Relaxed structures from a DFT study of these cases:
- the reaction ZrH3* + F* + H2(g) → ZrH4* + HF(g) at a top Zr atom (originally bonded to already come out onto the surface, 6.4 Å from its site, and has 6 F) on fluorinated monoclinic ZrO2(-111), with 18.0 F per nm²
- the reaction ZrH4* → Zr vacancy + ZrH4(g) at a top Zr atom (originally bonded to already come out onto the surface, 6.4 Å from its site, and has 6 F) on fluorinated monoclinic ZrO2(-111), with 18.0 F per nm²
- the reaction Zr* + 4 F* → Zr vacancy + ZrF4(g) at a top Zr atom (originally bonded to already come out onto the surface, 6.4 Å from its site, and has 6 F) on fluorinated monoclinic ZrO2(-111), with 18.0 F per nm²
- the reaction Zr* + 4 F* + 4 H2(g) → Zr vacancy + ZrH4(g) + 4 HF(g) at a top Zr atom (originally bonded to already come out onto the surface, 6.4 Å from its site, and has 6 F) on fluorinated monoclinic ZrO2(-111), with 18.0 F per nm²
- the reaction ZrH3* + F* + SiH4(g) → ZrH4* + SiH3F(g) at a top Zr atom (originally bonded to already come out onto the surface, 6.4 Å from its site, and has 6 F) on fluorinated monoclinic ZrO2(-111), with 18.0 F per nm²
- the reaction Zr* + 4 F* + 4 SiH4(g) → Zr vacancy + ZrH4(g) + 4 SiH3F(g) at a top Zr atom (originally bonded to already come out onto the surface, 6.4 Å from its site, and has 6 F) on fluorinated monoclinic ZrO2(-111), with 18.0 F per nm²
- a top Zr atom (originally bonded to already come out onto the surface, 6.4 Å from its site, and has 6 F) carrying 3 H (the surface has 3 F fewer) on fluorinated monoclinic ZrO2(-111), with 18.0 F per nm²
- a top Zr atom (originally bonded to already come out onto the surface, 6.4 Å from its site, and has 6 F) carrying 4 H (the surface has 4 F fewer) on fluorinated monoclinic ZrO2(-111), with 18.0 F per nm²

They can include metastable forms and reference structures, such as a clean host or a free molecule. Learned potentials proposed many of the starting structures, and made any amorphous part.

A slab (F44H4O48Zr36), relaxed in r2SCAN+rVV10 with the first 48 atoms held:
132
Lattice="11.9703 0 0 -4.9808 11.1149 0 0 0 30" pbc="T T F"
F 9.416 1.998 6.005
F 3.769 5.708 6.004
F -1.879 9.416 6
F 6.556 1.361 6.582
F 0.907 5.067 6.582
F 7.224 8.771 6.582
F 2.499 2.951 6.812
F 8.819 6.657 6.812
F 3.168 10.36 6.813
F -0.054 2.424 6.918
F 6.268 6.127 6.92
F 0.618 9.832 6.919
F 1.662 0.015 7.116
F 7.983 3.722 7.116
F 2.332 7.427 7.116
F 10.669 0.321 7.457
F 5.018 4.027 7.457
F -0.633 7.733 7.457
Zr 9.733 2.516 7.792
Zr 4.082 6.221 7.793
Zr -1.568 9.925 7.79
O 4.276 0.652 7.855
O -1.375 4.358 7.854
O 4.945 8.062 7.856
Zr 6.382 0.217 8.083
Zr 0.73 3.923 8.081
Zr 7.05 7.628 8.082
Zr 3.832 2.529 8.253
Zr -1.818 6.235 8.253
Zr 4.502 9.94 8.254
F 8.421 0.907 8.529
F 2.77 4.612 8.528
F -2.88 8.319 8.529
Zr 0.496 0.382 8.725
Zr 6.815 4.087 8.724
Zr 1.165 7.793 8.724
F 1.828 2.098 8.913
F 8.149 5.802 8.914
F 2.499 9.507 8.915
O 5.924 2.207 8.965
O 0.273 5.912 8.964
O 6.593 9.617 8.966
O -0.662 2.122 9.224
O 5.658 5.827 9.225
O 0.008 9.533 9.225
O 8.57 3.279 9.473
O 2.92 6.984 9.473
O -2.73 10.69 9.473
O 3.853 2.957 10.196
O -1.816 6.655 10.201
O 4.522 10.383 10.204
O 6.656 0.222 10.504
O 1.009 3.956 10.521
O 7.33 7.623 10.558
O 0.224 0.292 10.841
O 6.55 4.01 10.822
O 0.901 7.697 10.841
Zr 5.567 2.003 11.116
Zr -0.112 5.735 11.131
Zr 6.226 9.432 11.145
O 4.261 0.456 11.314
Zr -0.262 2.363 11.347
O -1.4 4.163 11.326
O 4.934 7.866 11.308
Zr 0.383 9.765 11.343
Zr 6.046 6.049 11.398
Zr 8.597 3.531 11.469
Zr 2.972 7.26 11.535
O 9.751 1.742 11.59
O 4.065 5.442 11.568
O -1.59 9.146 11.562
Zr -2.697 10.956 11.554
Zr 2.78 3.864 11.739
Zr 8.42 0.185 11.762
Zr -2.89 7.587 11.786
O 1.787 1.904 12.042
O 2.454 9.332 12.048
O 8.123 5.55 12.145
O 7.344 1.971 12.286
O 1.668 5.666 12.4
O -3.985 9.381 12.382
O -1.183 6.673 12.649
O 4.527 2.947 12.671
O 5.137 10.357 12.699
O -0.146 2.728 13.421
O 0.422 10.003 13.415
O 6.036 6.261 13.463
O 2.713 0.106 13.648
F 9.052 3.675 13.587
O 3.391 7.517 13.607
F 0.179 0.144 13.945
O 2.461 3.697 13.869
O -3.287 7.407 13.935
O 8.039 0.014 13.958
F 6.606 3.76 13.98
F 0.858 7.513 13.954
H -0.062 5.164 14.125
Zr 1.541 1.823 14.219
Zr 2.207 9.196 14.167
Zr 7.907 5.501 14.298
F 5.603 1.266 14.384
F 6.216 8.68 14.384
Zr 4.555 3.401 14.604
Zr -1.165 7 14.626
Zr 5.163 10.86 14.636
Zr 1.811 5.621 14.653
Zr -3.737 9.378 14.844
O 9.714 1.651 14.988
Zr 7.6 1.913 14.984
Zr -1.14 3.51 15.098
Zr 4.853 7.055 15.088
O -1.649 8.943 15.102
Zr -0.746 10.745 15.061
O 3.951 5.201 15.157
O -2.18 5.436 15.236
F 3.985 9.313 15.423
F 3.337 1.965 15.453
H 0.879 4.175 15.634
H 0.249 2.124 15.67
F 6.653 5.89 15.812
F 2.633 7.174 15.838
F 1.039 9.596 15.769
F 8.306 3.611 15.853
F -3.006 11.016 15.9
F 0.27 6.465 16.022
F 5.855 2.916 16.094
F 6.485 10.385 16.069
F 8.038 8.265 16.359
F 7.523 0.802 16.496
F 4.53 0.193 16.846
H -0.885 3.269 16.894
F 5.12 7.562 16.891

A slab (F44H4O48Zr36), relaxed in r2SCAN+rVV10 with the first 48 atoms held:
132
Lattice="11.9703 0 0 -4.9808 11.1149 0 0 0 30" pbc="T T F"
F 9.416 1.998 6.005
F 3.769 5.708 6.004
F -1.879 9.416 6
F 6.556 1.361 6.582
F 0.907 5.067 6.582
F 7.224 8.771 6.582
F 2.499 2.951 6.812
F 8.819 6.657 6.812
F 3.168 10.36 6.813
F -0.054 2.424 6.918
F 6.268 6.127 6.92
F 0.618 9.832 6.919
F 1.662 0.015 7.116
F 7.983 3.722 7.116
F 2.332 7.427 7.116
F 10.669 0.321 7.457
F 5.018 4.027 7.457
F -0.633 7.733 7.457
Zr 9.733 2.516 7.792
Zr 4.082 6.221 7.793
Zr -1.568 9.925 7.79
O 4.276 0.652 7.855
O -1.375 4.358 7.854
O 4.945 8.062 7.856
Zr 6.382 0.217 8.083
Zr 0.73 3.923 8.081
Zr 7.05 7.628 8.082
Zr 3.832 2.529 8.253
Zr -1.818 6.235 8.253
Zr 4.502 9.94 8.254
F 8.421 0.907 8.529
F 2.77 4.612 8.528
F -2.88 8.319 8.529
Zr 0.496 0.382 8.725
Zr 6.815 4.087 8.724
Zr 1.165 7.793 8.724
F 1.828 2.098 8.913
F 8.149 5.802 8.914
F 2.499 9.507 8.915
O 5.924 2.207 8.965
O 0.273 5.912 8.964
O 6.593 9.617 8.966
O -0.662 2.122 9.224
O 5.658 5.827 9.225
O 0.008 9.533 9.225
O 8.57 3.279 9.473
O 2.92 6.984 9.473
O -2.73 10.69 9.473
O 3.845 2.959 10.199
O -1.803 6.674 10.212
O 4.527 10.375 10.196
O 6.652 0.227 10.498
O 1.014 3.956 10.529
O 7.332 7.661 10.541
O 0.226 0.285 10.845
O 6.54 4 10.836
O 0.9 7.696 10.843
Zr 5.564 2.011 11.112
Zr 6.232 9.43 11.137
Zr -0.117 5.741 11.161
O 4.26 0.454 11.327
Zr -0.269 2.365 11.34
O -1.399 4.168 11.308
O 4.912 7.872 11.309
Zr 0.379 9.764 11.323
Zr 6.042 6.073 11.354
Zr 8.601 3.54 11.524
Zr 2.963 7.239 11.533
O -1.589 9.151 11.545
O 9.739 1.734 11.584
O 4.061 5.434 11.583
Zr -2.696 10.959 11.557
Zr 8.426 0.176 11.741
Zr 2.764 3.856 11.753
Zr -2.856 7.582 11.795
O 8.112 5.618 12.032
O 2.45 9.316 12.039
O 1.781 1.905 12.055
O 7.319 1.947 12.329
O 1.655 5.67 12.418
O -3.976 9.373 12.413
O 4.482 2.907 12.67
O -1.137 6.663 12.733
O 5.121 10.324 12.678
O -0.175 2.729 13.394
O 6.083 6.377 13.402
O 0.381 9.925 13.406
O 8.929 3.747 13.594
O 2.67 0.093 13.659
O 3.266 7.449 13.677
F 0.106 0.18 13.919
O 2.442 3.674 13.933
F 6.495 3.828 13.892
O 3.052 11.112 13.905
O -3.263 7.384 13.974
Zr 7.844 5.498 14.143
Zr 2.16 9.231 14.134
Zr 1.483 1.824 14.232
F 5.6 1.271 14.369
F 6.212 8.726 14.363
F 0.826 7.483 14.476
Zr 4.544 3.337 14.602
F -0.062 5.153 14.578
Zr 5.107 10.814 14.62
Zr 2.094 5.677 14.684
Zr 7.67 2.06 14.754
Zr -1.289 7.088 14.776
Zr -3.745 9.481 14.789
O 9.742 1.616 14.903
Zr -1.388 3.474 14.99
O 4.156 5.227 14.958
O -1.69 9.055 15.05
Zr 4.947 7.113 15.139
Zr -0.732 10.821 15.075
H -2.367 5.442 15.234
F 3.952 9.263 15.405
F 3.365 1.882 15.458
H 0.271 2.437 15.691
F 1.77 0.073 15.85
H 8.518 3.555 15.826
F 6.695 5.894 15.766
F 1.104 9.823 15.764
F 5.975 2.992 16.015
F 2.893 7.07 16.03
F 6.405 10.41 16.07
F 7.611 0.974 16.318
F 1.769 4.714 16.295
F 8.073 8.369 16.316
F -0.713 6.788 16.567
H -1.199 3.576 16.815
F 4.301 0.016 16.934
F 5.339 7.667 16.894

A slab (F44H4O48Zr36), relaxed in r2SCAN+rVV10 with the first 48 atoms held:
132
Lattice="11.9703 0 0 -4.9808 11.1149 0 0 0 30" pbc="T T F"
F 9.416 1.998 6.005
F 3.769 5.708 6.004
F -1.879 9.416 6
F 6.556 1.361 6.582
F 0.907 5.067 6.582
F 7.224 8.771 6.582
F 2.499 2.951 6.812
F 8.819 6.657 6.812
F 3.168 10.36 6.813
F -0.054 2.424 6.918
F 6.268 6.127 6.92
F 0.618 9.832 6.919
F 1.662 0.015 7.116
F 7.983 3.722 7.116
F 2.332 7.427 7.116
F 10.669 0.321 7.457
F 5.018 4.027 7.457
F -0.633 7.733 7.457
Zr 9.733 2.516 7.792
Zr 4.082 6.221 7.793
Zr -1.568 9.925 7.79
O 4.276 0.652 7.855
O -1.375 4.358 7.854
O 4.945 8.062 7.856
Zr 6.382 0.217 8.083
Zr 0.73 3.923 8.081
Zr 7.05 7.628 8.082
Zr 3.832 2.529 8.253
Zr -1.818 6.235 8.253
Zr 4.502 9.94 8.254
F 8.421 0.907 8.529
F 2.77 4.612 8.528
F -2.88 8.319 8.529
Zr 0.496 0.382 8.725
Zr 6.815 4.087 8.724
Zr 1.165 7.793 8.724
F 1.828 2.098 8.913
F 8.149 5.802 8.914
F 2.499 9.507 8.915
O 5.924 2.207 8.965
O 0.273 5.912 8.964
O 6.593 9.617 8.966
O -0.662 2.122 9.224
O 5.658 5.827 9.225
O 0.008 9.533 9.225
O 8.57 3.279 9.473
O 2.92 6.984 9.473
O -2.73 10.69 9.473
O 3.845 2.96 10.199
O -1.803 6.674 10.212
O 4.526 10.375 10.197
O 6.653 0.227 10.498
O 1.013 3.956 10.529
O 7.332 7.661 10.54
O 0.226 0.285 10.845
O 6.54 4 10.836
O 0.9 7.696 10.843
Zr 5.564 2.011 11.112
Zr 6.232 9.43 11.136
Zr -0.117 5.741 11.161
O 4.261 0.455 11.325
Zr -0.269 2.365 11.34
O -1.399 4.168 11.308
O 4.912 7.872 11.308
Zr 0.38 9.764 11.323
Zr 6.042 6.073 11.352
Zr 8.601 3.539 11.525
Zr 2.963 7.24 11.533
O -1.589 9.151 11.545
O 9.739 1.733 11.584
O 4.061 5.434 11.582
Zr -2.696 10.96 11.558
Zr 8.425 0.176 11.742
Zr 2.764 3.856 11.753
Zr -2.856 7.583 11.793
O 8.112 5.618 12.031
O 2.449 9.315 12.04
O 1.781 1.906 12.054
O 7.319 1.947 12.329
O 1.655 5.67 12.417
O -3.976 9.373 12.413
O 4.483 2.907 12.67
O -1.139 6.663 12.732
O 5.121 10.324 12.678
O -0.175 2.728 13.395
O 6.081 6.373 13.402
O 0.381 9.928 13.406
O 8.928 3.75 13.596
O 2.672 0.097 13.656
O 3.268 7.449 13.677
F 0.108 0.178 13.919
O 2.442 3.674 13.933
F 6.496 3.826 13.893
O 3.053 11.111 13.906
O -3.264 7.385 13.973
Zr 7.842 5.5 14.14
Zr 2.159 9.23 14.136
Zr 1.483 1.823 14.232
F 5.6 1.272 14.372
F 6.212 8.721 14.362
F 0.826 7.481 14.467
Zr 4.544 3.336 14.603
F -0.064 5.151 14.575
Zr 5.109 10.811 14.619
Zr 2.093 5.675 14.685
Zr 7.671 2.057 14.759
Zr -1.289 7.086 14.776
Zr -3.747 9.477 14.792
O 9.743 1.612 14.904
Zr -1.391 3.472 14.991
O 4.154 5.226 14.96
O -1.691 9.054 15.049
Zr 4.944 7.111 15.139
Zr -0.735 10.82 15.076
H -2.37 5.442 15.24
F 3.953 9.263 15.407
F 3.363 1.883 15.459
H 0.271 2.433 15.692
F 1.779 0.068 15.849
H 8.529 3.54 15.834
F 6.695 5.893 15.764
F 1.101 9.817 15.765
F 5.977 2.993 16.017
F 2.888 7.071 16.028
F 6.413 10.402 16.066
F 7.609 0.97 16.321
F 1.768 4.711 16.294
F 8.074 8.362 16.317
F -0.701 6.791 16.563
H -1.2 3.594 16.815
F 4.306 0.021 16.933
F 5.334 7.663 16.894

A slab (F44H4O48Zr36), relaxed in r2SCAN+rVV10 with the first 48 atoms held:
132
Lattice="11.9703 0 0 -4.9808 11.1149 0 0 0 30" pbc="T T F"
F 9.416 1.998 6.005
F 3.769 5.708 6.004
F -1.879 9.416 6
F 6.556 1.361 6.582
F 0.907 5.067 6.582
F 7.224 8.771 6.582
F 2.499 2.951 6.812
F 8.819 6.657 6.812
F 3.168 10.36 6.813
F -0.054 2.424 6.918
F 6.268 6.127 6.92
F 0.618 9.832 6.919
F 1.662 0.015 7.116
F 7.983 3.722 7.116
F 2.332 7.427 7.116
F 10.669 0.321 7.457
F 5.018 4.027 7.457
F -0.633 7.733 7.457
Zr 9.733 2.516 7.792
Zr 4.082 6.221 7.793
Zr -1.568 9.925 7.79
O 4.276 0.652 7.855
O -1.375 4.358 7.854
O 4.945 8.062 7.856
Zr 6.382 0.217 8.083
Zr 0.73 3.923 8.081
Zr 7.05 7.628 8.082
Zr 3.832 2.529 8.253
Zr -1.818 6.235 8.253
Zr 4.502 9.94 8.254
F 8.421 0.907 8.529
F 2.77 4.612 8.528
F -2.88 8.319 8.529
Zr 0.496 0.382 8.725
Zr 6.815 4.087 8.724
Zr 1.165 7.793 8.724
F 1.828 2.098 8.913
F 8.149 5.802 8.914
F 2.499 9.507 8.915
O 5.924 2.207 8.965
O 0.273 5.912 8.964
O 6.593 9.617 8.966
O -0.662 2.122 9.224
O 5.658 5.827 9.225
O 0.008 9.533 9.225
O 8.57 3.279 9.473
O 2.92 6.984 9.473
O -2.73 10.69 9.473
O 3.833 2.947 10.211
O -1.813 6.624 10.204
O 4.529 10.407 10.188
O 6.649 0.258 10.534
O 1.003 3.919 10.528
O 7.336 7.624 10.541
O 0.231 0.305 10.828
O 6.55 4.006 10.825
O 0.892 7.701 10.838
Zr 5.544 2.029 11.132
Zr -0.079 5.735 11.142
Zr 6.201 9.426 11.145
O 4.915 7.861 11.247
O 4.243 0.469 11.344
Zr -0.257 2.348 11.32
Zr 0.383 9.774 11.348
O -1.373 4.151 11.421
Zr 6.041 6.066 11.381
Zr 8.616 3.554 11.484
Zr 2.959 7.247 11.546
O -1.603 9.144 11.532
Zr -2.707 10.955 11.544
O 9.771 1.759 11.614
O 4.081 5.435 11.598
Zr 8.444 0.172 11.751
Zr 2.768 3.88 11.805
Zr -2.873 7.579 11.752
O 2.455 9.329 12.012
O 8.146 5.555 12.1
O 1.717 1.895 12.169
O 7.377 2.011 12.348
O 1.668 5.66 12.359
O -4.008 9.388 12.355
O 4.484 2.942 12.683
O -1.13 6.663 12.67
O 5.133 10.324 12.673
H -0.234 2.766 13.399
O 6.129 6.486 13.412
O 0.404 9.971 13.396
H 8.936 3.797 13.562
O 3.384 7.532 13.612
O -2.35 11.037 13.649
O 8.041 0.013 13.879
O 2.379 3.705 13.933
F 6.541 3.883 13.865
O -3.23 7.456 13.876
F 0.088 0.248 13.981
F 0.885 7.486 14.022
Zr 2.194 9.213 14.134
Zr 7.897 5.529 14.224
F 5.676 1.245 14.298
Zr 1.657 1.734 14.331
H 0.008 4.891 14.392
F 6.232 8.912 14.527
Zr 4.499 3.345 14.647
Zr -1.156 7.088 14.634
Zr -3.628 9.439 14.648
O 9.705 1.793 14.697
Zr 7.613 2.037 14.687
Zr 5.085 10.91 14.669
Zr 1.92 5.637 14.874
O 4.051 5.267 15.039
Zr 4.911 7.125 15.071
O -1.593 9.003 15.091
Zr -0.701 10.865 15.111
Zr -1.427 3.581 15.242
O -2.24 5.502 15.186
O 3.445 1.776 15.269
F 3.938 9.319 15.401
H 8.398 3.667 15.523
F 0.311 2.411 15.702
F 6.669 5.897 15.77
F 1.133 9.811 15.755
F 1.705 0.001 15.852
F 2.695 7.236 15.918
F 6.024 2.959 15.983
F 0.19 6.536 16.07
F 7.742 0.972 16.27
F 8.039 8.471 16.262
F 6.01 10.852 16.334
F 1.779 4.51 16.39
F 5.188 7.602 16.874
F -0.691 11.006 16.99
F -1.509 3.586 17.109

A slab (F44H4O48Zr36), relaxed in r2SCAN+rVV10 with the first 48 atoms held:
132
Lattice="11.9703 0 0 -4.9808 11.1149 0 0 0 30" pbc="T T F"
F 9.416 1.998 6.005
F 3.769 5.708 6.004
F -1.879 9.416 6
F 6.556 1.361 6.582
F 0.907 5.067 6.582
F 7.224 8.771 6.582
F 2.499 2.951 6.812
F 8.819 6.657 6.812
F 3.168 10.36 6.813
F -0.054 2.424 6.918
F 6.268 6.127 6.92
F 0.618 9.832 6.919
F 1.662 0.015 7.116
F 7.983 3.722 7.116
F 2.332 7.427 7.116
F 10.669 0.321 7.457
F 5.018 4.027 7.457
F -0.633 7.733 7.457
Zr 9.733 2.516 7.792
Zr 4.082 6.221 7.793
Zr -1.568 9.925 7.79
O 4.276 0.652 7.855
O -1.375 4.358 7.854
O 4.945 8.062 7.856
Zr 6.382 0.217 8.083
Zr 0.73 3.923 8.081
Zr 7.05 7.628 8.082
Zr 3.832 2.529 8.253
Zr -1.818 6.235 8.253
Zr 4.502 9.94 8.254
F 8.421 0.907 8.529
F 2.77 4.612 8.528
F -2.88 8.319 8.529
Zr 0.496 0.382 8.725
Zr 6.815 4.087 8.724
Zr 1.165 7.793 8.724
F 1.828 2.098 8.913
F 8.149 5.802 8.914
F 2.499 9.507 8.915
O 5.924 2.207 8.965
O 0.273 5.912 8.964
O 6.593 9.617 8.966
O -0.662 2.122 9.224
O 5.658 5.827 9.225
O 0.008 9.533 9.225
O 8.57 3.279 9.473
O 2.92 6.984 9.473
O -2.73 10.69 9.473
O 3.829 2.941 10.205
O -1.815 6.635 10.212
O 4.535 10.407 10.189
O 6.653 0.233 10.528
O 0.999 3.927 10.529
O 7.333 7.634 10.562
O 0.235 0.309 10.827
O 6.544 4.004 10.82
O 0.902 7.704 10.834
Zr 5.56 2.016 11.127
Zr -0.096 5.742 11.146
Zr 6.201 9.441 11.169
O 4.257 0.451 11.332
Zr -0.268 2.349 11.285
O 4.901 7.866 11.262
Zr 0.383 9.767 11.342
O -1.387 4.169 11.42
Zr 6.034 6.071 11.376
Zr 8.599 3.545 11.488
Zr 2.962 7.249 11.529
O -1.605 9.152 11.514
O 9.774 1.766 11.609
O 4.068 5.427 11.606
Zr -2.694 10.96 11.55
Zr 8.456 0.168 11.77
Zr 2.776 3.846 11.801
Zr -2.873 7.59 11.783
O 2.473 9.327 12.031
O 8.144 5.561 12.079
O 1.722 1.897 12.169
O 7.375 1.986 12.313
O 1.661 5.674 12.374
O -3.977 9.395 12.368
O 4.469 2.886 12.658
O -1.072 6.768 12.68
O 5.137 10.322 12.68
F -0.219 2.782 13.411
O 6.078 6.497 13.39
O 0.399 9.876 13.418
H 8.914 3.719 13.596
O 3.227 7.443 13.66
O -2.244 11.11 13.663
O 8.052 0.05 13.901
O 2.461 3.709 13.963
O 6.544 3.823 13.972
O -3.233 7.444 13.954
Zr 2.205 9.25 14.135
O 0.166 0.216 14.174
Zr 7.722 5.438 14.152
F 5.62 1.212 14.337
Zr 1.544 1.676 14.323
H -2.293 5.315 14.325
F 0.009 5.12 14.392
F 6.263 8.861 14.532
Zr 4.641 3.407 14.602
Zr 7.607 2.084 14.717
Zr 2.156 5.699 14.664
Zr -1.293 7.014 14.656
F 0.809 7.475 14.651
Zr -3.642 9.517 14.671
Zr 5.197 11.002 14.708
O 9.703 1.861 14.808
O 4.196 5.292 15.024
O -1.569 8.962 15.146
Zr -1.46 3.699 15.209
Zr 4.961 7.229 15.214
Zr -0.682 10.777 15.163
F 4.007 9.297 15.312
F 3.435 1.855 15.385
H 8.512 3.944 15.588
F 0.369 2.61 15.752
F 6.753 6.121 15.802
F 1.185 9.862 15.785
F 1.995 0.019 15.915
F 2.937 7.17 16.018
F 5.916 2.878 16.101
F 7.684 1.044 16.314
F 1.59 5.003 16.344
F -1.384 5.815 16.284
F 8.014 8.669 16.337
F 5.854 10.771 16.478
H 10.137 3.341 16.938
F 4.439 0.079 16.995
F 5.281 7.712 16.997

A slab (F44H4O48Zr36), relaxed in r2SCAN+rVV10 with the first 48 atoms held:
132
Lattice="11.9703 0 0 -4.9808 11.1149 0 0 0 30" pbc="T T F"
F 9.416 1.998 6.005
F 3.769 5.708 6.004
F -1.879 9.416 6
F 6.556 1.361 6.582
F 0.907 5.067 6.582
F 7.224 8.771 6.582
F 2.499 2.951 6.812
F 8.819 6.657 6.812
F 3.168 10.36 6.813
F -0.054 2.424 6.918
F 6.268 6.127 6.92
F 0.618 9.832 6.919
F 1.662 0.015 7.116
F 7.983 3.722 7.116
F 2.332 7.427 7.116
F 10.669 0.321 7.457
F 5.018 4.027 7.457
F -0.633 7.733 7.457
Zr 9.733 2.516 7.792
Zr 4.082 6.221 7.793
Zr -1.568 9.925 7.79
O 4.276 0.652 7.855
O -1.375 4.358 7.854
O 4.945 8.062 7.856
Zr 6.382 0.217 8.083
Zr 0.73 3.923 8.081
Zr 7.05 7.628 8.082
Zr 3.832 2.529 8.253
Zr -1.818 6.235 8.253
Zr 4.502 9.94 8.254
F 8.421 0.907 8.529
F 2.77 4.612 8.528
F -2.88 8.319 8.529
Zr 0.496 0.382 8.725
Zr 6.815 4.087 8.724
Zr 1.165 7.793 8.724
F 1.828 2.098 8.913
F 8.149 5.802 8.914
F 2.499 9.507 8.915
O 5.924 2.207 8.965
O 0.273 5.912 8.964
O 6.593 9.617 8.966
O -0.662 2.122 9.224
O 5.658 5.827 9.225
O 0.008 9.533 9.225
O 8.57 3.279 9.473
O 2.92 6.984 9.473
O -2.73 10.69 9.473
O 3.835 2.945 10.203
O -1.816 6.648 10.209
O 4.537 10.411 10.187
O 6.661 0.241 10.532
O 1.005 3.933 10.527
O 7.333 7.632 10.566
O 0.234 0.306 10.824
O 6.548 4.006 10.818
O 0.899 7.702 10.84
Zr 5.566 2.021 11.124
Zr -0.108 5.751 11.159
Zr 6.206 9.434 11.159
O 4.259 0.457 11.316
Zr -0.263 2.348 11.272
O 4.902 7.864 11.26
Zr 0.386 9.77 11.343
O -1.39 4.161 11.359
Zr 6.036 6.071 11.382
Zr 8.607 3.556 11.485
Zr 2.961 7.247 11.533
O -1.595 9.149 11.54
Zr -2.69 10.964 11.546
O 9.781 1.769 11.624
O 4.065 5.429 11.61
Zr 8.456 0.172 11.767
Zr 2.768 3.85 11.791
Zr -2.863 7.579 11.796
O 2.469 9.324 12.028
O 1.728 1.899 12.146
O 8.126 5.566 12.091
O 7.392 1.998 12.32
O 1.647 5.67 12.394
O -3.976 9.398 12.368
O 4.479 2.899 12.651
O -1.125 6.683 12.703
O 5.128 10.305 12.67
F -0.183 2.823 13.385
O 6.08 6.497 13.408
O 0.404 9.917 13.409
O 2.733 0.036 13.649
H 9.158 3.974 13.595
O 3.255 7.449 13.652
O 8.044 0.037 13.901
O 2.456 3.709 13.945
O 6.596 3.828 13.962
O -3.247 7.448 13.961
O 0.151 0.232 14.14
Zr 2.196 9.241 14.131
Zr 7.735 5.478 14.192
F 5.618 1.23 14.307
Zr 1.547 1.692 14.313
F -0.096 5.128 14.515
F 0.82 7.483 14.493
F 6.244 8.875 14.532
Zr 4.658 3.436 14.577
Zr -3.654 9.549 14.649
O 9.674 1.846 14.724
Zr 7.578 2.052 14.743
Zr 2.123 5.69 14.67
Zr -1.293 7.1 14.732
Zr 5.19 10.972 14.679
O 4.177 5.303 15.01
H -2.421 5.454 15.125
O -1.603 9.048 15.097
Zr -1.49 3.624 15.166
Zr 4.934 7.231 15.198
Zr -0.681 10.824 15.151
F 3.987 9.296 15.324
F 3.452 1.886 15.367
H 8.49 3.81 15.549
F 0.313 2.558 15.748
F 6.72 6.105 15.824
F 1.156 9.847 15.775
F 1.968 0.076 15.894
F 2.871 7.173 15.998
F 5.915 2.87 16.088
F 7.683 1.019 16.34
F 1.675 4.874 16.325
F 8.004 8.703 16.319
F -0.871 6.585 16.529
F 5.844 10.809 16.458
F 4.441 0.119 16.983
H 10.126 3.643 16.951
F 5.231 7.704 16.989
